Relaxed point defects in CuLi7Ga8S16 (P-4)

Each is one defect in a periodic cell, named by the atoms that it adds and removes. Nearby atoms may have rearranged, and its site needn't be the most stable one. Unless it was free, the lattice is the bulk crystal's, which may come from another functional.

One S vacancy (Cu2Ga16Li14S31, charge +2), loosely relaxed in r2SCAN+rVV10:
63
Lattice="-7.7697 -7.7697 0 7.7697 -7.7697 0 0 -7.7697 10.3175" pbc="T T T"
Li -3.908 -11.637 0.063
Ga 3.945 -7.798 0.08
Ga -0.011 -3.816 0.088
S 1.885 -11.584 1.248
S -5.795 -7.86 1.244
S -1.92 -7.761 1.203
S -1.858 -11.713 1.278
S 1.964 -7.829 1.251
S 5.876 -7.674 1.258
S -1.905 -3.956 1.314
S 1.86 -3.822 1.328
Li 1.92 -13.602 2.493
Ga 1.877 -9.726 2.51
Li 5.868 -9.653 2.524
Ga -1.868 -5.902 2.488
Ga -1.887 -13.571 2.575
Ga -5.843 -9.7 2.594
Li -1.939 -9.719 2.592
Li 1.947 -5.839 2.602
S -3.774 -13.499 3.84
S 3.975 -13.528 3.784
S 3.792 -9.686 3.827
S 0.052 -17.424 3.89
S -0.011 -13.667 3.886
S -3.967 -9.739 3.878
S 0.09 -9.656 3.897
S -0.075 -5.899 3.867
Ga 4.399 -11.582 4.73
Li -0.22 -11.654 5.06
Ga -3.894 -11.633 5.145
Li -3.882 -15.459 5.158
Ga -0.04 -15.55 5.151
Li 3.926 -15.506 5.176
Li -7.74 -11.672 5.186
Ga 0.001 -7.761 5.16
S -1.892 -15.598 6.435
S 1.872 -15.455 6.432
S -5.753 -11.741 6.45
S -1.864 -7.835 6.449
S 1.886 -7.684 6.418
S -2.044 -11.568 6.486
S 5.726 -11.61 6.484
Li 1.965 -17.524 7.707
Ga -1.924 -17.434 7.739
Ga -5.845 -13.607 7.748
Li -2.065 -13.604 7.687
Li 5.769 -13.662 7.77
Ga -1.951 -9.684 7.755
Li 1.923 -9.451 7.912
Ga 1.769 -14.219 8.247
S 0.041 -21.334 9.037
S -3.795 -17.458 9.016
S -0.045 -17.503 9.018
S 3.953 -17.382 9.041
S -3.983 -13.689 9.046
S 3.73 -13.674 9.1
S -0.112 -13.498 9.071
S -0.079 -9.737 9.071
Cu 0.055 -15.51 10.228
Ga 0.001 -19.423 10.299
Ga -3.879 -15.571 10.305
Cu -7.729 -15.521 10.295
Li -3.881 -11.654 10.274

One S vacancy (Cu2Ga16Li14S31, charge -2), relaxed in r2SCAN+rVV10:
63
Lattice="-7.7697 -7.7697 0 7.7697 -7.7697 0 0 -7.7697 10.3175" pbc="T T T"
Ga 0.048 -11.656 0.005
Ga 3.912 -7.8 0.006
Cu -0.065 -7.735 0.032
Li 3.785 -3.912 0.043
Ga -3.821 -7.756 0.054
Ga -0.552 -3.726 0.064
Li -3.462 -3.951 0.193
S 1.96 -11.595 1.25
S 1.976 -7.858 1.243
S -5.806 -7.829 1.246
S 1.693 -3.783 1.193
S -1.842 -11.759 1.282
S 5.835 -7.771 1.281
S -1.981 -7.557 1.324
Li 5.884 -10.071 2.403
Ga -5.862 -9.761 2.495
Li -1.901 -9.629 2.516
Li 1.852 -5.762 2.508
Ga -2.096 -5.293 2.489
Ga -1.914 -13.645 2.569
Li 1.941 -13.607 2.601
Ga 1.957 -9.726 2.561
S 0.045 -17.446 3.835
S -3.825 -13.531 3.815
S 3.857 -9.858 3.818
S -3.965 -9.811 3.796
S -0.101 -5.877 3.839
S -0.075 -13.694 3.902
S 0.108 -9.655 3.878
S 3.824 -13.606 4.018
Ga -3.87 -11.653 5.133
Li 3.901 -7.805 5.078
Ga 0.024 -7.702 5.105
Ga -0.001 -15.601 5.161
Li 0.017 -11.66 5.191
Ga 3.817 -11.726 5.193
Li -3.933 -7.845 5.153
Li 0.005 -3.929 5.152
S -1.889 -15.627 6.435
S -2.011 -11.557 6.449
S -1.889 -7.813 6.364
S 1.921 -7.679 6.414
S 1.853 -15.548 6.477
S -5.733 -11.719 6.465
S 1.989 -11.729 6.542
S 5.747 -11.58 6.466
Li 5.838 -13.621 7.722
Li 2.011 -9.669 7.734
Ga -1.862 -9.624 7.721
Ga -1.928 -17.483 7.764
Li 1.983 -17.512 7.832
Ga 1.881 -13.656 7.795
Ga -5.773 -13.608 7.751
Li -1.884 -13.606 7.753
S 0.022 -9.58 8.906
S 0.099 -21.321 9.04
S 3.827 -13.708 9.028
S -0.066 -17.488 9.098
S 4.046 -17.469 9.082
S -3.778 -17.408 9.071
S -3.911 -13.646 9.057
S 0.067 -13.575 9.088
Cu -0.003 -7.758 10.288

One S vacancy (Cu2Ga16Li14S31, charge +1, atomic moments summing to 0.5 μB), loosely relaxed in r2SCAN+rVV10:
63
Lattice="-7.7697 -7.7697 0 7.7697 -7.7697 0 0 -7.7697 10.3175" pbc="T T T"
Li -3.902 -11.633 0.037
Ga 3.964 -7.812 0.091
Ga -0.006 -3.806 0.078
S -5.787 -7.847 1.226
S 1.966 -7.824 1.229
S -1.923 -7.694 1.215
S -1.858 -11.73 1.267
S 1.875 -11.572 1.268
S 5.892 -7.708 1.28
S -1.896 -3.938 1.294
S 1.872 -3.812 1.317
Li 1.957 -13.607 2.52
Li -1.921 -9.702 2.55
Ga 1.918 -9.699 2.549
Ga -1.87 -13.583 2.577
Ga -5.825 -9.681 2.58
Li 5.85 -9.715 2.595
Ga -1.927 -5.836 2.563
Li 1.951 -5.838 2.585
S -3.766 -13.508 3.833
S 3.95 -13.52 3.828
S 3.801 -9.731 3.81
S 0.082 -17.414 3.884
S -0.005 -13.659 3.898
S -3.942 -9.746 3.854
S 0.079 -9.658 3.888
S -0.061 -5.902 3.859
Ga -3.876 -11.634 5.129
Ga 3.793 -11.615 5.137
Li -3.845 -7.725 5.142
Li 3.879 -7.743 5.112
Ga -0.036 -15.551 5.157
Li -0.035 -11.651 5.15
Li 7.738 -11.669 5.166
Ga -0.003 -7.762 5.151
S -1.892 -15.605 6.435
S 1.882 -15.491 6.44
S -5.751 -11.75 6.421
S 5.704 -11.577 6.447
S 1.885 -7.7 6.417
S -2.01 -11.554 6.455
S -1.866 -7.818 6.452
Li 1.965 -17.55 7.722
Ga -1.928 -17.481 7.722
Ga -5.843 -13.615 7.732
Li -2.059 -13.597 7.663
Li 5.788 -13.588 7.731
Ga -1.926 -9.678 7.744
Li 1.97 -9.606 7.771
Ga 1.803 -14.199 8.216
S 0.049 -21.329 9.032
S -0.052 -17.495 9.028
S -3.8 -17.436 9.016
S 3.979 -17.391 9.036
S -3.978 -13.666 9.029
S -0.086 -13.479 9.038
S -0.036 -9.735 9.038
S 3.762 -13.69 9.1
Cu 0.054 -15.474 10.209
Ga 0.014 -19.417 10.3
Cu -7.732 -15.522 10.288
Ga -3.863 -15.549 10.297
Li -3.89 -11.649 10.299

One S vacancy (Cu2Ga16Li14S31, charge -1, atomic moments summing to 0.7 μB), relaxed in r2SCAN+rVV10:
63
Lattice="-7.7697 -7.7697 0 7.7697 -7.7697 0 0 -7.7697 10.3175" pbc="T T T"
Ga -3.841 -7.771 0.029
Cu -0.037 -7.762 0.006
Ga 3.889 -7.782 0.004
Li 3.819 -3.902 0.027
Li -3.68 -3.939 0.139
Ga -0.404 -3.88 0.199
S -5.801 -7.843 1.245
S 1.96 -7.842 1.244
S 1.755 -3.806 1.242
S -1.86 -11.743 1.281
S 1.909 -11.591 1.269
S 5.821 -7.726 1.259
S -1.962 -7.627 1.284
Li 5.887 -9.861 2.444
Ga -1.921 -5.473 2.379
Ga -5.847 -9.746 2.527
Li -1.914 -9.668 2.544
Li 1.916 -5.795 2.548
Ga -1.917 -13.621 2.573
Li 1.949 -13.611 2.584
Ga 1.941 -9.709 2.558
S 0.054 -17.432 3.849
S -3.809 -13.534 3.846
S -3.963 -9.794 3.827
S 3.862 -9.826 3.793
S -0.068 -5.874 3.84
S -0.063 -13.678 3.883
S 3.952 -13.523 3.864
S 0.095 -9.641 3.876
Ga -3.874 -11.651 5.148
Li -3.891 -7.765 5.106
Li 3.882 -7.804 5.111
Ga 0 -7.72 5.126
Ga -0.002 -15.567 5.16
Li 0.006 -11.651 5.174
Ga 3.86 -11.693 5.154
Li 0.011 -3.91 5.16
S -1.884 -15.623 6.435
S -1.887 -7.826 6.413
S 1.883 -7.707 6.444
S 1.873 -15.484 6.451
S -5.74 -11.724 6.468
S 2.007 -11.724 6.485
S -2.01 -11.567 6.459
S 5.756 -11.583 6.457
Li -1.912 -13.612 7.741
Li 5.83 -13.611 7.738
Ga -1.935 -17.483 7.752
Li 1.977 -17.481 7.788
Ga -5.801 -13.612 7.751
Ga 1.884 -13.612 7.784
Ga -1.889 -9.665 7.751
Li 1.937 -9.705 7.782
S 3.81 -13.69 9.026
S 0.086 -21.342 9.054
S -0.064 -17.503 9.068
S 4.012 -17.463 9.089
S -3.797 -17.414 9.05
S -3.928 -13.655 9.053
S 0.043 -13.569 9.094
S -0.06 -9.712 9.05
Ga 0.019 -19.428 10.312
Cu 0.005 -7.78 10.29

One Li vacancy (Cu2Ga16Li13S32, charge -1), relaxed in r2SCAN+rVV10:
63
Lattice="-7.7697 -7.7697 0 7.7697 -7.7697 0 0 -7.7697 10.3175" pbc="T T T"
Cu 0.001 -15.535 0.003
Ga 0.041 -11.652 0.03
Cu 0 -7.768 0.012
Ga -0.036 -3.882 0.025
S 1.941 -11.56 1.216
S -5.806 -7.843 1.249
S 1.974 -7.831 1.248
S -1.937 -3.987 1.212
S -1.866 -11.731 1.287
S -1.97 -7.714 1.251
S 5.808 -7.701 1.251
S 1.865 -3.813 1.288
Li 1.956 -13.556 2.512
Li 5.811 -9.759 2.509
Ga 1.928 -9.737 2.527
Ga -1.926 -5.807 2.528
Ga -1.917 -13.61 2.564
Ga -5.845 -9.703 2.565
Li -1.94 -9.71 2.567
Li 1.939 -5.836 2.566
S 0.049 -17.409 3.856
S -0.045 -13.667 3.863
S -3.798 -13.526 3.859
S 3.967 -13.53 3.853
S -3.968 -9.784 3.862
S 3.804 -9.774 3.853
S 0.071 -9.642 3.863
S -0.068 -5.892 3.863
Ga 3.888 -11.652 5.141
Ga 0.002 -15.54 5.159
Li -7.767 -11.653 5.157
Ga -3.884 -11.656 5.174
Li -0.004 -11.649 5.157
Li -3.884 -7.765 5.152
Ga 0.001 -7.767 5.155
Li 3.878 -7.771 5.154
S -1.871 -7.844 6.448
S -1.872 -15.587 6.453
S 1.874 -15.496 6.457
S -5.761 -11.74 6.461
S 2.016 -11.742 6.452
S -2.005 -11.571 6.461
S 5.759 -11.572 6.456
S 1.873 -7.699 6.452
Ga -1.924 -17.461 7.749
Li 5.832 -13.605 7.741
Li 1.938 -9.712 7.74
Li 1.989 -17.506 7.8
Ga -5.803 -13.614 7.791
Li -1.989 -13.582 7.798
Ga 1.933 -13.62 7.752
Ga -1.961 -9.696 7.788
S -3.806 -17.404 9.022
S 3.813 -13.671 9.027
S 0.06 -21.335 9.062
S -0.067 -17.501 9.066
S 3.986 -17.477 9.098
S -3.981 -13.598 9.103
S 0.071 -13.572 9.063
S -0.055 -9.734 9.063
Ga 3.89 -15.577 10.285
Ga -3.885 -15.502 10.285
Li 3.882 -11.651 10.313

One Ga vacancy (Cu2Ga15Li14S32, charge -3), relaxed in r2SCAN+rVV10:
63
Lattice="-7.7697 -7.7697 0 7.7697 -7.7697 0 0 -7.7697 10.3175" pbc="T T T"
Cu 0.002 -15.537 0.007
Ga 0.026 -11.632 0.017
Cu 0.002 -7.769 0.007
Ga -0.018 -3.902 0.013
Li 3.882 -11.651 0.073
S -5.8 -7.829 1.24
S 1.953 -7.823 1.221
S -1.951 -7.725 1.221
S 5.806 -7.716 1.244
S -1.888 -11.746 1.275
S 1.857 -11.563 1.322
S -1.852 -3.985 1.313
S 1.892 -3.796 1.275
Li -1.941 -9.706 2.548
Li 1.94 -5.84 2.544
Ga -1.914 -13.625 2.568
Li 2.058 -13.585 2.639
Ga -5.852 -9.687 2.568
Li 5.706 -9.742 2.634
Ga -2.033 -5.892 2.645
Ga 2.044 -9.653 2.652
S 0.05 -9.624 3.843
S -0.043 -5.916 3.844
S 0.055 -17.406 3.852
S -0.056 -13.671 3.858
S -3.803 -13.528 3.862
S 3.994 -13.523 3.892
S -3.965 -9.773 3.864
S 3.784 -9.776 3.904
Li 3.865 -15.452 5.119
Ga -0.001 -7.769 5.142
Li 3.894 -7.841 5.123
Ga 0.003 -15.54 5.175
Ga -3.885 -11.652 5.158
Li 7.68 -11.667 5.19
Li 0.083 -11.639 5.195
S 2.017 -11.764 6.42
S -5.764 -11.74 6.448
S 5.75 -11.551 6.419
S -1.851 -15.587 6.47
S 1.856 -15.497 6.477
S -2.007 -11.577 6.452
S -1.869 -7.829 6.46
S 1.865 -7.712 6.462
Ga -1.88 -17.578 7.667
Ga 1.881 -13.504 7.671
Li 5.8 -13.483 7.672
Li 1.966 -9.831 7.67
Ga -1.912 -9.689 7.747
Li 1.931 -17.488 7.766
Ga -5.854 -13.623 7.751
Li -1.933 -13.601 7.766
S -3.79 -17.395 8.996
S 3.978 -17.428 9.039
S 3.788 -13.689 9.002
S -3.974 -13.646 9.043
S 0.055 -21.337 9.072
S -0.049 -17.49 9.094
S 0.049 -13.586 9.096
S -0.054 -9.733 9.072
Li 3.884 -11.655 10.237
Ga -3.862 -15.562 10.298
Ga 3.868 -15.52 10.304

One Ga vacancy (Cu2Ga15Li14S32, charge -2, atomic moments summing to 0.7 μB), relaxed in r2SCAN+rVV10:
63
Lattice="-7.7697 -7.7697 0 7.7697 -7.7697 0 0 -7.7697 10.3175" pbc="T T T"
Ga 0.014 -11.659 0.029
Ga -0.004 -3.873 0.027
Cu -0.009 -0.01 -0.001
Li 3.88 -11.654 0.056
S -5.81 -7.826 1.247
S 1.965 -7.822 1.201
S -1.959 -7.675 1.209
S -1.891 -11.756 1.282
S 1.859 -11.564 1.309
S 5.804 -7.734 1.255
S -1.857 -3.955 1.305
S 1.893 -3.795 1.285
Li -1.954 -9.695 2.524
Li 1.95 -5.839 2.545
Ga -1.913 -13.63 2.577
Li 2.038 -13.573 2.624
Ga -5.85 -9.687 2.579
Ga 2.006 -9.663 2.633
Ga -2.001 -5.833 2.648
Li 5.706 -9.746 2.668
S 0.03 -9.61 3.83
S -0.037 -5.902 3.846
S 0.057 -17.416 3.863
S -0.05 -13.68 3.86
S 3.986 -13.551 3.888
S -3.801 -13.537 3.862
S -3.96 -9.777 3.862
S 3.738 -9.797 3.912
Li 3.877 -15.486 5.14
Li 0.06 -11.638 5.148
Ga 0.001 -7.763 5.142
Li 3.899 -7.839 5.127
Ga -0.006 -15.548 5.174
Ga -3.881 -11.657 5.157
Li 7.677 -11.665 5.208
S 2.001 -11.788 6.424
S -5.764 -11.73 6.448
S -1.994 -11.576 6.447
S 5.728 -11.554 6.439
S -1.853 -15.585 6.482
S 1.858 -15.514 6.473
S -1.862 -7.826 6.458
S 1.872 -7.711 6.451
Ga -1.901 -17.566 7.676
Ga -5.854 -13.618 7.736
Ga 1.94 -13.567 7.686
Li 5.82 -13.495 7.676
Li 1.999 -9.805 7.66
Ga -1.91 -9.69 7.736
Li 1.924 -17.496 7.781
Li -1.935 -13.592 7.767
S -3.793 -17.39 9.013
S 3.984 -17.434 9.03
S 3.822 -13.678 9.012
S -3.98 -13.647 9.033
S 0.059 -21.346 9.071
S -0.07 -17.498 9.119
S 0.076 -13.56 9.091
S -0.035 -9.736 9.052
Ga -3.891 -15.545 10.293
Cu -0.008 -15.526 10.312
Ga 3.891 -15.533 10.29
Li 3.885 -11.646 10.256

One interstitial S atom (Cu2Ga16Li14S33, charge -2), loosely relaxed in r2SCAN+rVV10:
65
Lattice="-7.7697 -7.7697 0 7.7697 -7.7697 0 0 -7.7697 10.3175" pbc="T T T"
Li -3.89 -11.661 0.027
Li 3.885 -11.644 0.031
Ga 0.006 -3.879 0.037
Ga 0 -11.657 0.058
Ga -3.89 -7.77 0.253
S -6.232 -7.99 0.852
S -1.54 -7.568 0.87
S 2.035 -7.835 1.226
S 5.726 -7.713 1.245
S -1.881 -11.687 1.349
S 1.879 -11.632 1.35
S -1.865 -3.994 1.318
S 1.873 -3.784 1.323
Li 2.082 -13.884 2.506
Ga -5.75 -9.528 2.541
Li -2.091 -9.45 2.51
Ga -2.007 -6.013 2.54
Ga -1.939 -13.614 2.576
Ga 1.939 -9.699 2.566
Li 5.872 -9.726 2.573
S -3.896 -7.775 2.574
Li 1.895 -5.829 2.568
S -0.037 -13.669 3.829
S 0.039 -9.639 3.822
S 0.111 -17.362 3.897
S -3.827 -13.729 3.856
S 3.823 -9.582 3.853
S -0.104 -5.946 3.899
S 4.021 -13.186 4.06
S -4.009 -10.132 4.071
Li -3.893 -7.776 4.967
Li -0.001 -3.882 5.134
Ga 0 -15.502 5.173
Li -0.005 -11.653 5.151
Ga 0.004 -7.811 5.171
Li -3.887 -15.542 5.333
Ga -3.936 -11.955 5.264
Ga 3.935 -11.362 5.251
S 1.921 -15.388 6.393
S -1.922 -7.937 6.38
S -1.829 -15.551 6.544
S -5.815 -11.89 6.529
S -2.02 -11.787 6.508
S 2.023 -11.539 6.497
S 5.812 -11.429 6.524
S 1.83 -7.77 6.548
Li 1.976 -17.492 7.567
Li 5.787 -13.6 7.557
Ga -2.02 -9.829 7.648
Ga 2.029 -13.49 7.65
Ga -1.854 -17.399 7.881
Ga -5.915 -13.692 7.884
Li -1.957 -13.665 7.987
Li 1.948 -9.665 7.981
S -0.096 -21.299 9.032
S 0.093 -17.553 9.037
S 3.898 -17.441 8.971
S 3.878 -13.641 8.976
S 0.208 -13.487 8.974
S -0.209 -9.803 8.983
S -3.724 -17.377 9.147
S -4.044 -13.699 9.152
Cu 7.407 -15.558 10.084
Cu 0.345 -15.505 10.059
Ga 3.887 -15.544 10.232

One interstitial S atom (Cu2Ga16Li14S33, charge -1, atomic moments summing to 0.7 μB), loosely relaxed in r2SCAN+rVV10:
65
Lattice="-7.7697 -7.7697 0 7.7697 -7.7697 0 0 -7.7697 10.3175" pbc="T T T"
Li -3.854 -11.657 0.002
Li 3.892 -11.627 0.041
Ga 0.045 -3.85 0.002
Ga -0.025 -11.604 0.062
Ga -3.907 -7.783 0.177
S -6.32 -8.031 0.699
S -1.667 -7.556 1.117
S 1.868 -11.604 1.324
S 2.012 -7.827 1.259
S 5.707 -7.69 1.254
S -1.818 -3.899 1.287
S 1.91 -3.819 1.292
S -1.891 -11.671 1.364
Li 1.974 -13.811 2.419
Ga -5.818 -9.651 2.526
S -4.319 -7.939 2.454
Ga -1.938 -13.594 2.592
Ga 1.927 -9.699 2.58
Li 5.857 -9.673 2.579
Li -2.162 -9.519 2.614
Ga -1.827 -5.8 2.57
Li 1.981 -5.825 2.598
S -0.02 -13.665 3.817
S 0.036 -9.619 3.84
S 0.089 -17.379 3.872
S -3.784 -13.729 3.91
S 4.091 -13.319 3.931
S 3.823 -9.662 3.851
S 0.01 -5.874 3.942
S -4 -10.162 4.121
Li -3.899 -7.846 4.96
Ga 0.026 -15.506 5.149
Li 0.026 -11.647 5.142
Li -7.673 -11.611 5.191
Ga 3.986 -11.487 5.187
Ga 0.02 -7.784 5.177
Li -3.879 -15.596 5.316
Ga -3.846 -11.954 5.331
S 1.926 -15.426 6.397
S 2.072 -11.629 6.446
S -1.92 -7.908 6.371
S -1.815 -15.562 6.504
S 5.844 -11.471 6.489
S -5.739 -11.86 6.585
S -1.936 -11.774 6.557
S 1.844 -7.756 6.551
Li 1.961 -17.483 7.647
Li 5.77 -13.6 7.571
Ga -2.009 -9.794 7.649
Ga 2.004 -13.542 7.669
Ga -1.849 -17.411 7.826
Ga -5.889 -13.682 7.887
Li 1.99 -9.708 7.891
Li -1.949 -13.685 7.963
S -0.091 -21.23 9.005
S 3.924 -17.426 8.993
S 3.858 -13.649 8.986
S 0.177 -13.506 9.017
S -0.157 -9.762 8.96
S 0.039 -17.474 9.087
S -3.714 -17.381 9.11
S -4.017 -13.688 9.169
Cu 7.307 -15.488 9.988
Cu 0.199 -15.458 10.223
Ga 3.854 -15.534 10.254

One interstitial S atom (Cu2Ga16Li14S33, charge -3, atomic moments summing to 0.7 μB), loosely relaxed in r2SCAN+rVV10:
65
Lattice="-7.7697 -7.7697 0 7.7697 -7.7697 0 0 -7.7697 10.3175" pbc="T T T"
Li -3.891 -11.661 0.022
Ga -0.003 -11.663 0.027
Li 3.901 -11.643 0.031
Ga 0.009 -3.868 0.071
Ga -3.885 -7.773 0.252
S -6.227 -7.877 0.776
S -1.548 -7.688 0.809
S 2.032 -7.831 1.215
S 5.732 -7.725 1.238
S -1.875 -11.696 1.337
S 1.875 -11.629 1.332
S -1.863 -4.008 1.323
S 1.887 -3.756 1.327
Li 2.099 -13.86 2.522
Li -2.113 -9.469 2.526
Ga -5.695 -9.447 2.51
Ga -2.066 -6.085 2.52
Ga -1.94 -13.623 2.57
Li 5.877 -9.752 2.585
Ga 1.935 -9.696 2.555
S -3.913 -7.789 2.612
Li 1.897 -5.805 2.568
S -0.041 -13.663 3.828
S 0.043 -9.645 3.817
S 0.128 -17.348 3.883
S -3.817 -13.735 3.862
S 3.807 -9.597 3.856
S -0.098 -5.946 3.885
S 3.934 -13.187 4.174
S -3.935 -10.155 4.151
Li -3.896 -7.785 4.993
Li 0.003 -3.88 5.11
Ga -0.01 -15.508 5.164
Li -0.005 -11.651 5.162
Ga 0.016 -7.798 5.152
Li -3.885 -15.551 5.326
Ga -3.87 -11.971 5.302
Ga 3.852 -11.36 5.3
S 1.899 -15.375 6.404
S -1.901 -7.951 6.38
S -1.835 -15.544 6.546
S -5.795 -11.903 6.513
S 5.791 -11.401 6.494
S 1.837 -7.771 6.544
S -1.964 -11.836 6.575
S 1.957 -11.484 6.583
Li 2.008 -17.503 7.518
Li 5.753 -13.582 7.489
Ga -1.996 -9.844 7.649
Ga 2.003 -13.474 7.663
Ga -1.852 -17.4 7.878
Ga -5.911 -13.689 7.882
Li -1.935 -13.706 8.043
Li 1.931 -9.607 8.04
S -0.131 -21.272 8.965
S 0.127 -17.585 8.98
S 3.904 -17.44 8.958
S 3.881 -13.639 8.962
S 0.213 -13.496 9.018
S -0.216 -9.786 9.012
S -3.726 -17.39 9.133
S -4.04 -13.689 9.144
Cu 0.352 -15.547 10.024
Cu 7.388 -15.509 10.039
Ga 3.891 -15.543 10.223

One interstitial Ga atom (Cu2Ga17Li14S32, charge +3), loosely relaxed in r2SCAN+rVV10:
65
Lattice="-7.7697 -7.7697 0 7.7697 -7.7697 0 0 -7.7697 10.3175" pbc="T T T"
Cu -0.026 -15.481 0.132
S -1.927 -11.632 1.196
S 1.774 -11.619 1.189
S -5.694 -7.925 1.238
S 1.94 -7.945 1.191
S -1.914 -7.709 1.243
S 5.731 -7.663 1.23
S 1.914 -3.874 1.222
S -1.857 -3.966 1.274
Ga 1.058 -13.715 1.643
Ga -2.115 -13.515 2.447
Li 5.764 -9.714 2.482
Li 1.899 -5.914 2.493
Ga -5.869 -9.942 2.628
Li -1.996 -9.676 2.574
Ga -1.902 -5.836 2.557
Ga 1.896 -9.691 2.651
S -0.07 -13.672 3.656
S -0.003 -17.426 3.795
Li 2.304 -15.191 3.796
S 3.935 -13.513 3.789
S -3.858 -13.424 3.834
S 3.803 -9.803 3.821
S -4.021 -9.673 3.905
S 0.017 -9.62 3.862
S -0.049 -5.885 3.854
Li 3.843 -7.731 5.03
Ga -0.084 -15.613 5.143
Ga 3.855 -11.665 5.144
Li 7.737 -11.671 5.147
Li 0.026 -11.621 5.095
Ga -3.891 -11.589 5.212
Ga 0.055 -7.736 5.159
Li -3.617 -7.642 5.333
S -1.938 -15.516 6.348
S 1.861 -15.405 6.288
S -5.79 -11.702 6.449
S 1.981 -11.696 6.424
S 5.738 -11.57 6.431
S -1.968 -11.535 6.414
S 1.932 -7.687 6.431
S -1.72 -7.778 6.561
Ga -1.985 -17.418 7.625
Li 1.964 -17.417 7.644
Ga -5.782 -13.596 7.701
Ga 1.888 -13.564 7.696
Li -1.941 -13.533 7.704
Li 1.902 -9.676 7.724
Li 5.827 -13.548 7.805
Ga -1.892 -9.686 7.76
S -0.088 -17.373 8.916
S -3.817 -17.353 8.956
S 3.952 -17.437 8.967
S 3.76 -13.684 8.971
S -3.931 -13.593 9.021
S 0.043 -13.551 9.024
S 0.128 -21.297 9.119
S -0.053 -9.666 9.131
Ga -0.125 -19.241 10.139
Ga 3.833 -15.569 10.219
Ga -3.698 -15.484 10.189
Li 3.867 -11.625 10.171
Cu 0 -15.486 10.282
Li -3.836 -11.627 10.311
Ga -0.008 -11.647 10.301

One interstitial Ga atom (Cu2Ga17Li14S32, charge +1), loosely relaxed in r2SCAN+rVV10:
65
Lattice="-7.7697 -7.7697 0 7.7697 -7.7697 0 0 -7.7697 10.3175" pbc="T T T"
Li -3.867 -3.883 0.002
Ga 0.353 -13.933 1.21
S -5.697 -7.949 1.221
S 1.947 -7.813 1.235
S -1.906 -11.673 1.263
S 1.888 -11.516 1.275
S -1.916 -7.688 1.25
S 5.706 -7.718 1.266
S -1.854 -3.964 1.272
S 1.874 -3.852 1.267
Li 1.937 -5.838 2.545
Ga -1.972 -13.541 2.608
Ga -5.822 -9.788 2.594
Li -1.925 -9.678 2.566
Li 5.836 -9.739 2.557
Ga 1.95 -9.647 2.586
Ga -1.851 -5.825 2.567
Li 2.076 -13.43 2.913
S 0.067 -17.388 3.842
S -3.847 -13.533 3.852
S 4.104 -13.537 3.937
S -3.942 -9.793 3.85
S 3.837 -9.776 3.851
S 0.077 -9.627 3.863
S -0.006 -5.883 3.877
S -0.131 -13.629 4.024
Li -7.752 -11.632 5.136
Li 3.889 -7.774 5.134
Ga -0.001 -15.564 5.206
Ga -3.886 -11.657 5.151
Li 0.017 -11.573 5.217
Ga 3.946 -11.629 5.177
Li -3.859 -7.801 5.155
Ga 0.018 -7.761 5.155
S -1.892 -15.603 6.442
S 1.901 -15.483 6.427
S -5.752 -11.714 6.44
S 2.053 -11.728 6.437
S -2.019 -11.603 6.436
S -1.857 -7.851 6.439
S 1.897 -7.717 6.437
S 5.813 -11.564 6.463
Ga -1.915 -17.456 7.724
Li 1.967 -17.478 7.72
Ga -5.793 -13.608 7.689
Li -1.943 -13.604 7.732
Ga 1.949 -13.612 7.714
Li 5.781 -13.609 7.687
Ga -1.961 -9.727 7.698
Li 2.005 -9.711 7.712
S 0.056 -21.268 8.936
S -0.041 -9.858 8.946
S -3.772 -17.412 9.014
S -0.036 -17.421 9.025
S 3.962 -17.436 9.016
S 3.812 -13.665 9.01
S -3.955 -13.647 9.031
S 0.076 -13.596 9.017
Cu -0.3 -8.059 10.184
Ga -0.019 -19.294 10.27
Ga 3.819 -15.55 10.255
Ga -3.783 -15.536 10.265
Cu 0.011 -15.501 10.309
Ga 0.007 -11.715 10.302
Li 3.862 -11.651 10.285

One interstitial Ga atom (Cu2Ga17Li14S32, charge +2, atomic moments summing to 0.7 μB), relaxed in r2SCAN+rVV10:
65
Lattice="-7.7697 -7.7697 0 7.7697 -7.7697 0 0 -7.7697 10.3175" pbc="T T T"
Cu -0.033 -15.415 0.047
S -1.864 -11.675 1.225
S 1.835 -11.545 1.168
S 1.933 -7.852 1.193
S -1.915 -7.702 1.229
S 5.74 -7.67 1.232
S 1.904 -3.914 1.25
S -5.701 -7.968 1.252
S -1.851 -3.97 1.265
Ga 0.85 -13.673 1.625
Ga -2.061 -13.548 2.509
Li -1.97 -9.683 2.548
Li 5.796 -9.717 2.491
Ga -5.843 -9.909 2.583
Ga 1.905 -9.669 2.568
Li 1.899 -5.894 2.562
Ga -1.904 -5.841 2.55
Li 2.234 -15.117 3.745
S 0.031 -17.413 3.812
S -0.11 -13.673 3.844
S 3.949 -13.514 3.794
S -3.85 -13.429 3.848
S 3.8 -9.779 3.791
S 0.043 -9.619 3.831
S -3.991 -9.684 3.883
S -0.066 -5.887 3.874
Li 3.86 -7.741 5.033
Li 7.758 -11.651 5.147
Li 0.017 -11.596 5.123
Ga 3.853 -11.642 5.108
Ga 0.057 -7.761 5.147
Ga -0.102 -15.608 5.193
Ga -3.868 -11.577 5.199
Li -3.647 -7.675 5.298
S 1.873 -15.421 6.312
S -1.959 -15.557 6.405
S -5.76 -11.691 6.44
S 1.995 -11.683 6.417
S -1.971 -11.546 6.444
S 5.735 -11.548 6.396
S 1.938 -7.704 6.412
S -1.741 -7.811 6.525
Ga -1.997 -17.45 7.674
Li 1.964 -17.421 7.674
Ga -5.796 -13.601 7.674
Li -1.964 -13.557 7.728
Ga 1.914 -13.561 7.684
Li 5.802 -13.545 7.699
Li 1.914 -9.68 7.739
Ga -1.893 -9.692 7.772
S -0.089 -17.384 8.936
S 0.071 -21.276 8.962
S -3.825 -17.402 9.004
S 3.96 -17.412 8.99
S 3.79 -13.667 8.956
S -3.967 -13.635 9.029
S 0.056 -13.546 8.998
S -0.051 -9.677 9.128
Ga -0.061 -19.283 10.133
Ga -3.761 -15.52 10.24
Ga 3.838 -15.532 10.241
Li 3.893 -11.661 10.246
Cu 0 -15.477 10.264
Ga 0.007 -11.657 10.299
Li -3.835 -11.639 10.293
